Relaxed surfaces of AsTe2 (C2/m)

Miller indices refer to the conventional cell with roughly a = 15.4 Å, b = 4.0 Å, c = 6.0 Å, beta = 101.2°. A slab's termination, or an adsorbate's site, needn't be the most stable one. Unless it was free, the lattice is the bulk crystal's, which may come from another functional.

A (310) slab (10 As and 20 Te atoms), relaxed in r2SCAN+D4:
30
Lattice="5.9275 0 0 -1.3888 9.6011 0 0 0 27.5185" pbc="T T F"
Te 3.202 2.895 7.096
Te -0.521 9.52 7.218
Te 2.256 6.625 7.642
As 3.409 0.273 7.671
Te -0.171 3.61 7.767
As -0.401 6.889 7.783
Te 3.259 0.273 10.339
As 2.301 6.776 10.424
Te -0.526 6.903 10.437
As -0.346 3.857 10.527
Te 2.316 4.05 10.775
Te -0.123 1.084 11.005
Te 1.886 7.26 13.42
Te -0.54 4.297 13.624
As 2.223 4.25 13.635
Te 2.301 1.471 13.895
As 5.465 1.518 13.883
Te 4.413 8.109 14.099
Te 1.884 4.684 16.513
Te 5.372 1.718 16.743
As 2.107 1.911 16.991
Te 0.898 8.466 17.081
As 3.999 8.593 17.095
Te 4.429 5.495 17.179
As 0.774 8.48 19.736
Te 1.932 2.158 19.751
As 4.279 5.495 19.848
Te 4.044 8.745 19.876
Te 0.893 5.85 20.3
Te 4.486 2.873 20.423

A (11-2) slab (16 As and 32 Te atoms), relaxed in r2SCAN+D4:
48
Lattice="7.8323 0 0 3.1427 9.5283 0 0 0 34.4604" pbc="T T F"
Te 6.978 5.546 6.904
Te 8.314 2.099 7.6
As 5.804 7.549 8.189
As 7.192 4.052 8.988
Te 7.866 8.74 9.314
Te 0.632 0.386 9.719
Te 9.329 5.241 10.063
Te 5.1 6.297 10.442
As 2.872 1.483 10.774
As 7.354 7.429 11.595
Te 5.894 2.584 11.799
Te 1.814 3.55 12.207
Te 10.174 8.522 12.493
Te 6.125 9.484 12.886
As 4.73 4.624 13.085
As 5.852 1.048 13.915
Te 6.896 5.686 14.246
Te 2.75 6.761 14.584
Te 8.156 2.087 14.988
Te 4.035 3.174 15.391
As 5.065 7.804 15.655
As 6.251 4.238 16.561
Te 7.99 8.911 16.648
Te 0.761 0.354 17.07
Te 9.152 5.339 17.39
Te 5.066 6.311 17.812
As 3.663 1.455 17.9
As 7.991 7.418 18.805
Te 5.879 2.52 19.069
Te 1.757 3.606 19.473
Te 10.306 8.461 19.877
Te 3.017 0.007 20.214
As 4.061 4.646 20.546
As 5.183 1.069 21.375
Te 6.931 5.737 21.575
Te 2.882 6.7 21.968
Te 8.1 2.143 22.254
Te 4.019 3.11 22.661
As 5.702 7.792 22.865
As 7.041 4.211 23.686
Te 7.956 8.924 24.018
Te 0.585 0.452 24.398
Te 9.281 5.307 24.741
Te 5.19 6.482 25.147
As 2.721 1.641 25.472
As 7.252 7.673 26.272
Te 1.6 3.595 26.861
Te 2.936 0.147 27.556

A (512) slab (16 As and 32 Te atoms), relaxed in r2SCAN+D4 with the first 18 atoms held:
48
Lattice="10.0332 0 0 -2.6895 10.2816 0 0 0 28.8978" pbc="T T F"
Te 0.152 0.917 12.32
Te 6.477 3.59 12.606
As 1.609 3.441 12.743
As 8.068 5.942 13.119
Te 3.2 5.792 13.255
Te -0.508 8.466 13.542
Te 4.23 9.547 14.049
Te 3.212 1.939 14.336
As 8.376 1.79 14.473
As 4.803 4.291 14.848
Te -0.066 4.141 14.985
Te 6.259 6.815 15.272
Te 0.964 7.896 15.779
Te -0.054 0.288 16.066
As 5.111 0.139 16.203
As 1.537 2.64 16.578
Te 6.701 2.49 16.715
Te 2.994 5.164 17.002
Te -0.232 6.202 7.017
As 1.09 8.343 7.78
Te 5.714 0.914 8.331
Te 6.503 4.684 8.537
Te 1.5 3.021 8.65
As 8.237 6.489 9.15
Te 3.048 7.152 9.085
Te 9.556 1.326 9.66
Te 3.864 2.419 9.851
Te -0.288 9.106 9.928
As 4.072 9.445 9.969
As 5.174 5.181 10.858
Te -0.283 5.21 10.993
Te 6.468 7.429 11.549
As 1.115 7.501 11.541
Te 2.5 10.196 12.011
Te 7.847 6.022 17.394
Te 3.893 8.969 17.89
As -0.806 8.89 18.07
Te 3.383 0.901 18.425
As 8.422 1.383 18.439
Te 0.028 3.365 18.828
Te 4.394 4.301 19.247
As 5.998 6.403 19.304
Te 0.637 7.205 19.518
As 2.627 10.034 19.954
Te -2.445 9.396 20.287
Te 6.828 1.772 20.603
Te 7.324 5.444 21.293
As -1.094 7.559 21.497

A (511) slab (12 As and 24 Te atoms), relaxed in r2SCAN+D4 with the first 14 atoms held:
36
Lattice="7.1776 0 0 4.5593 11.7837 0 0 0 26.781" pbc="T T F"
Te 2.719 2.897 11.212
As 7.955 7.878 11.35
Te 9.037 10.503 11.863
Te 3.018 6.7 12.326
As 4.101 9.324 12.84
Te 4.778 2.522 12.978
Te 0.436 0.305 13.322
As 5.672 5.286 13.46
Te 6.755 7.91 13.973
Te 7.913 4.108 14.436
As 8.996 6.732 14.949
Te 7.054 11.713 15.087
Te 9.891 9.496 15.431
As 3.39 2.693 15.569
As 0.808 1.734 7.418
Te 1.978 4.109 7.557
Te 2.778 0.142 7.931
Te 8.924 7.935 8.66
As 4.051 3.336 8.916
Te 4.851 5.855 9.085
As 10.061 10.115 9.344
Te 6.876 1.437 9.83
Te 5.298 9.243 10.182
As 6.366 11.752 10.509
Te 6.91 5.232 10.835
Te 4.315 5.325 16.05
Te 5.489 1.536 16.699
Te 4.846 8.66 17.09
As 5.655 11.155 17.343
As 6.612 4.651 17.358
Te 7.782 6.96 17.649
Te 1.976 2.629 18.402
Te 7.685 10.697 18.885
As 4.206 1.339 19.013
Te 2.98 5.058 19.478
Te 5.585 4.455 19.902

A (111) slab (10 As and 20 Te atoms), relaxed in r2SCAN+D4:
30
Lattice="7.1776 0 0 -0.0057 7.8323 0 0 0 29.3956" pbc="T T F"
Te 6.789 3.952 7.069
Te 2.556 6.23 7.43
As 5.748 1.725 8.196
As 1.666 4.024 8.615
Te 4.673 6.578 9.102
Te 0.69 0.968 9.551
Te 4.531 2.729 10.362
Te 0.34 4.984 10.758
As 3.458 0.126 11.196
As 6.754 2.178 11.826
Te 2.48 5.53 12.397
Te 5.67 7.599 12.77
Te 2.198 1.727 13.464
Te 5.303 3.845 13.89
As 1.107 7.182 14.419
As 4.437 1.15 14.977
Te 0.241 4.487 15.505
Te 3.346 6.605 15.931
Te 7.052 0.733 16.626
Te 3.064 2.802 16.998
As 5.968 6.154 17.569
As 2.092 0.374 18.2
Te 5.204 3.348 18.638
Te 1.013 5.603 19.034
Te 4.854 7.364 19.844
Te 0.871 1.754 20.293
As 3.878 4.308 20.781
As 6.973 6.607 21.199
Te 2.988 2.102 21.966
Te 5.933 4.38 22.327

A (113) slab (14 As and 28 Te atoms), relaxed in r2SCAN+D4 with the first 18 atoms held:
42
Lattice="7.8323 0 0 -2.0865 13.3501 0 0 0 28.7867" pbc="T T F"
Te 0.685 12.603 12.25
Te 3.85 6.503 12.364
As 0.284 0.673 12.597
As 1.262 7.807 12.891
Te 5.529 1.977 13.124
Te -1.224 9.227 13.238
Te 1.725 2.771 13.956
Te 2.804 10.021 14.071
As 7.071 4.191 14.304
As 0.217 11.325 14.597
Te 4.484 5.495 14.83
Te 5.562 12.745 14.945
Te 0.679 6.289 15.663
Te 3.845 0.189 15.778
As 6.025 7.709 16.011
As 1.257 1.493 16.304
Te 3.438 9.013 16.537
Te 6.603 2.913 16.651
Te 4.095 2.219 7.169
As 1.796 3.459 7.557
Te 4.01 12.693 8.728
Te 2.796 5.589 8.795
As 0.635 7.002 9.199
As 3.981 0.897 9.427
Te 0.96 2.187 9.725
Te 1.878 8.918 10.513
Te 5.022 3.009 10.616
As -0.879 10.666 11.079
As 2.066 4.121 11.315
Te 4.474 11.815 11.316
Te -0.147 5.66 11.465
Te 2.764 3.623 17.512
Te -0.41 9.768 17.51
As 4.402 11.22 17.742
As 0.388 5.083 18.041
Te 5.499 6.464 18.291
Te 2.186 12.602 18.323
As 6.484 8.605 19.613
Te 1.695 6.743 19.889
Te 4.234 10.025 20.03
Te 2.811 2.676 20.105
Te 0.853 4.41 21.03

A (113) slab (20 As and 40 Te atoms), relaxed in r2SCAN+D4 with the first 16 atoms held:
60
Lattice="7.8323 0 0 -2.0865 13.3501 0 0 0 33.9065" pbc="T T F"
Te 4.484 5.495 14.83
Te 5.562 12.745 14.945
Te 0.679 6.289 15.663
Te 3.845 0.189 15.778
As 6.025 7.709 16.011
As 1.257 1.493 16.304
Te 3.438 9.013 16.537
Te 6.603 2.913 16.651
Te -0.366 9.807 17.37
Te 2.799 3.707 17.484
As 4.979 11.227 17.717
As 0.211 5.011 18.01
Te 2.392 12.531 18.243
Te 5.557 6.431 18.358
Te -1.412 13.325 19.076
Te 1.753 7.225 19.191
Te 4.053 2.174 7.169
As 1.728 3.374 7.532
Te 3.941 12.645 8.664
Te 2.726 5.52 8.753
As 0.599 6.968 9.273
As 3.901 0.802 9.413
Te 0.936 2.108 9.713
Te 2.015 8.888 10.43
Te 5.01 2.903 10.568
As -0.862 10.8 10.985
Te 4.465 11.784 11.242
As 2.038 4.056 11.261
Te -0.157 5.635 11.485
Te 0.664 12.55 12.221
Te 3.901 6.465 12.317
As 0.188 0.844 12.668
As 1.568 7.89 12.846
Te 5.513 1.968 13.115
Te -1.199 9.279 13.142
Te 1.719 2.79 13.844
Te 2.801 10.067 14.056
As 7.033 4.289 14.373
As 0.089 11.258 14.68
As 5.854 1.315 19.444
As -0.918 8.484 19.842
Te 3.409 2.722 19.994
Te 4.548 9.945 20.027
Te -0.316 3.617 20.711
Te 0.679 10.662 20.927
As 5.246 5.062 21.186
As -1.871 12.143 21.425
Te 2.181 6.233 21.714
Te 5.581 0.161 21.764
Te 1.777 0.863 22.637
Te 6.343 7.111 22.648
As 3.27 8.382 22.854
As 7.253 2.454 23.146
Te 4.613 3.753 23.485
Te 1.153 9.91 23.516
As 5.445 5.844 24.859
Te 0.742 4.011 24.995
Te 3.167 7.171 25.154
Te -0.477 13.241 25.209
Te 7.52 1.719 26.064

A (312) slab (14 As and 28 Te atoms), relaxed in r2SCAN+D4 with the first 22 atoms held:
42
Lattice="10.0332 0 0 4.078 8.8023 0 0 0 28.2807" pbc="T T F"
Te 6.477 5.666 11.008
As 8.068 8.072 11.048
As 11.642 5.546 11.171
Te 13.233 7.953 11.211
Te 10.185 2.988 11.252
Te 2.181 0.549 12.988
Te 3.212 4.387 13.028
As 4.803 6.794 13.068
As 8.376 4.268 13.192
Te 9.967 6.674 13.232
Te 6.92 1.71 13.272
Te 9.979 3.109 15.049
Te 13.027 8.073 15.008
As 11.57 5.515 15.089
As 5.111 2.989 15.212
Te 3.654 0.431 15.293
Te 6.701 5.395 15.252
Te 9.761 6.794 17.029
Te 6.714 1.83 17.07
As 8.304 4.236 17.11
As 1.845 1.71 17.233
Te 3.436 4.116 17.273
Te 6.659 5.821 6.905
Te 5.407 2.361 7.325
As 8.052 7.992 7.372
Te 3.62 4.052 8.574
As 5.001 6.382 8.88
Te 8.703 3.658 9.005
Te 9.957 7.204 9.025
Te 2.394 0.334 9.193
As 7.059 1.498 9.192
Te 5.292 2.099 11.089
Te 4.621 7.683 17.191
Te 3.441 0.646 19.088
As 12.888 8.284 19.088
Te 9.989 2.578 19.256
Te 11.243 6.124 19.275
As 4.912 3.4 19.4
Te 6.293 5.731 19.706
As 1.861 1.79 20.909
Te 4.506 7.422 20.955
Te 3.255 3.961 21.375

A (20-1) slab (4 As and 8 Te atoms), relaxed in RPBE:
12
Lattice="4.0365 0 0 2.0183 8.7212 0 0 0 22.7836" pbc="T T F"
Te 4.037 6.146 5.562
Te 2.018 2.91 6.347
As 2.018 7.88 6.926
As 4.037 4.597 7.658
Te 2.018 0.844 8.239
Te 2.018 6.33 9.021
Te 4.037 5.509 13.763
Te 2.018 2.274 14.544
As 2.018 7.242 15.126
As 4.036 3.959 15.858
Te 2.018 0.208 16.437
Te 2.018 5.693 17.221

A (20-1) slab (8 As and 16 Te atoms), relaxed in RPBE with the first 14 atoms held:
24
Lattice="8.0731 0 0 2.0183 8.7212 0 0 0 22.7836" pbc="T T F"
Te 4.037 6.146 4.312
Te 8.073 6.146 4.312
Te 2.018 2.91 5.097
Te 6.055 2.91 5.097
As 2.018 7.88 5.676
As 6.055 7.88 5.676
As 4.037 4.597 6.408
As 8.073 4.597 6.408
Te 2.018 0.844 6.989
Te 6.055 0.844 6.989
Te 2.018 6.33 7.771
Te 6.055 6.33 7.771
Te 4.037 5.509 12.513
Te 8.073 5.509 12.513
Te 2.014 2.271 13.293
Te 6.054 2.282 13.306
As 6.001 7.229 13.867
As 1.964 7.26 13.88
As 3.986 3.961 14.608
As 8.025 3.971 14.619
Te 2.014 0.209 15.188
Te 6.054 0.207 15.19
Te 2.009 5.714 15.975
Te 6.045 5.688 15.968

A (20-1) slab with CO added as an adsorbate (8 As, 1 C, 1 O and 16 Te atoms), relaxed in RPBE with the first 14 atoms held:
26
Lattice="8.0731 0 0 2.0183 8.7212 0 0 0 22.7836" pbc="T T F"
Te 4.037 6.146 4.312
Te 8.073 6.146 4.312
Te 2.018 2.91 5.097
Te 6.055 2.91 5.097
As 2.018 7.88 5.676
As 6.055 7.88 5.676
As 4.037 4.597 6.408
As 8.073 4.597 6.408
Te 2.018 0.844 6.989
Te 6.055 0.844 6.989
Te 2.018 6.33 7.771
Te 6.055 6.33 7.771
Te 4.037 5.509 12.513
Te 8.073 5.509 12.513
Te 2.024 2.282 13.299
Te 6.06 2.282 13.3
As 2.099 7.244 13.879
As 6.137 7.243 13.876
As 4.123 3.968 14.614
As 8.157 3.963 14.61
Te 2.013 0.213 15.188
Te 6.049 0.212 15.188
Te 2.028 5.701 15.978
Te 6.066 5.701 15.977
C 2.105 5.797 20.64
O 3.22 5.604 20.774

A (20-1) slab with H added as an adsorbate (8 As, 1 H and 16 Te atoms), relaxed in RPBE with the first 14 atoms held:
25
Lattice="8.0731 0 0 2.0183 8.7212 0 0 0 22.7836" pbc="T T F"
Te 4.037 6.146 4.312
Te 8.073 6.146 4.312
Te 2.018 2.91 5.097
Te 6.055 2.91 5.097
As 2.018 7.88 5.676
As 6.055 7.88 5.676
As 4.037 4.597 6.408
As 8.073 4.597 6.408
Te 2.018 0.844 6.989
Te 6.055 0.844 6.989
Te 2.018 6.33 7.771
Te 6.055 6.33 7.771
Te 4.037 5.509 12.513
Te 8.073 5.509 12.513
Te 2.047 2.17 13.581
Te 5.966 2.143 13.686
As 5.883 6.943 13.864
As 2.141 7.009 13.945
As 8.04 3.884 14.596
Te 1.989 0.006 15.327
As 4.029 3.928 15.272
Te 6.179 0.093 15.5
Te 2.019 5.635 16.204
Te 6.021 5.614 16.176
H 4.039 3.108 16.615

A (20-1) slab with H added as an adsorbate (8 As, 1 H and 16 Te atoms), relaxed in RPBE with the first 14 atoms held:
25
Lattice="8.0731 0 0 2.0183 8.7212 0 0 0 22.7836" pbc="T T F"
Te 4.037 6.146 4.312
Te 8.073 6.146 4.312
Te 2.018 2.91 5.097
Te 6.055 2.91 5.097
As 2.018 7.88 5.676
As 6.055 7.88 5.676
As 4.037 4.597 6.408
As 8.073 4.597 6.408
Te 2.018 0.844 6.989
Te 6.055 0.844 6.989
Te 2.018 6.33 7.771
Te 6.055 6.33 7.771
Te 4.037 5.509 12.513
Te 8.073 5.509 12.513
Te 6.056 2.179 12.955
Te 2.059 1.827 13.201
As 2.072 6.86 13.908
As 7.971 3.586 14.285
As 4.148 3.654 14.359
As 6.17 7.234 14.372
Te 1.982 0.071 15.359
Te 7.975 8.644 15.93
Te 6.042 5.183 16.018
Te 2.136 5.347 16.019
H 7.706 7.677 17.297

A (20-1) slab with OH added as an adsorbate (8 As, 1 H, 1 O and 16 Te atoms), relaxed in RPBE with the first 14 atoms held:
26
Lattice="8.0731 0 0 2.0183 8.7212 0 0 0 22.7836" pbc="T T F"
Te 4.037 6.146 4.312
Te 8.073 6.146 4.312
Te 2.018 2.91 5.097
Te 6.055 2.91 5.097
As 2.018 7.88 5.676
As 6.055 7.88 5.676
As 4.037 4.597 6.408
As 8.073 4.597 6.408
Te 2.018 0.844 6.989
Te 6.055 0.844 6.989
Te 2.018 6.33 7.771
Te 6.055 6.33 7.771
Te 4.037 5.509 12.513
Te 8.073 5.509 12.513
Te 2.063 2.257 13.53
Te 5.974 2.272 13.619
As 5.93 7.05 13.837
As 2.175 7.038 13.868
As 8.051 3.994 14.653
As 4.022 3.893 15.224
Te 1.994 0.075 15.259
Te 6.085 0.171 15.396
Te 2.001 5.743 16.148
Te 6.078 5.747 16.111
H 4.54 2.124 16.695
O 3.958 2.909 16.791
